Relaxed crystal structures

NaCd2InTe4 (I-42m), relaxed in r2SCAN+rVV10:
{"group": "I-42m", "cell": {"a": 6.732, "c": 12.715}, "sites": [["Na", "2a", 0, 0, 0], ["Cd", "4d", 0, 0.5, 0.25], ["In", "2b", 0, 0, 0.5], ["Te", "8i", 0.238, 0.238, 0.3716]]}

MgCd2ZnTe4 (I-4), relaxed in r2SCANh:
{"group": "I-4", "cell": {"a": 6.422, "c": 12.835}, "sites": [["Mg", "2a", 0, 0, 0], ["Cd", "2b", 0, 0, 0.5], ["Cd", "2c", 0, 0.5, 0.25], ["Zn", "2d", 0, 0.5, 0.75], ["Te", "8g", 0.2346, 0.2593, 0.8711]]}

MgCd7Te8 (F-43m), relaxed in r2SCAN+rVV10:
{"group": "F-43m", "cell": {"a": 13.013}, "sites": [["Mg", "4a", 0, 0, 0], ["Cd", "4b", 0.5, 0.5, 0.5], ["Cd", "24g", 0.0007, 0.25, 0.25], ["Te", "16e", 0.1236, 0.1236, 0.1236], ["Te", "16e", 0.625, 0.625, 0.625]]}

MgHg2Cd2Te5 (I-4m2), relaxed in r2SCAN+rVV10:
{"group": "I-4m2", "cell": {"a": 4.606, "c": 32.434}, "sites": [["Mg", "2a", 0, 0, 0], ["Hg", "4e", 0, 0, 0.1997], ["Cd", "4e", 0, 0, 0.401], ["Te", "2c", 0, 0.5, 0.25], ["Te", "4f", 0, 0.5, 0.0484], ["Te", "4f", 0, 0.5, 0.6491]]}

CuCd2GaTe4 (I-42m), relaxed in r2SCAN+rVV10:
{"group": "I-42m", "cell": {"a": 6.217, "c": 12.656}, "sites": [["Cu", "2a", 0, 0, 0], ["Cd", "4d", 0, 0.5, 0.25], ["Ga", "2b", 0, 0, 0.5], ["Te", "8i", 0.246, 0.246, 0.1125]]}

CuCd2GaTe4 (I-4), relaxed in r2SCAN+rVV10:
{"group": "I-4", "cell": {"a": 6.285, "c": 12.357}, "sites": [["Cu", "2a", 0, 0, 0], ["Cd", "2b", 0, 0, 0.5], ["Cd", "2c", 0, 0.5, 0.25], ["Ga", "2d", 0, 0.5, 0.75], ["Te", "8g", 0.2195, 0.2463, 0.8781]]}

AgCd2GaTe4 (I-4), relaxed in r2SCAN+rVV10:
{"group": "I-4", "cell": {"a": 6.369, "c": 12.75}, "sites": [["Ag", "2a", 0, 0, 0], ["Cd", "2b", 0, 0, 0.5], ["Cd", "2c", 0, 0.5, 0.25], ["Ga", "2d", 0, 0.5, 0.75], ["Te", "8g", 0.2323, 0.2604, 0.8718]]}
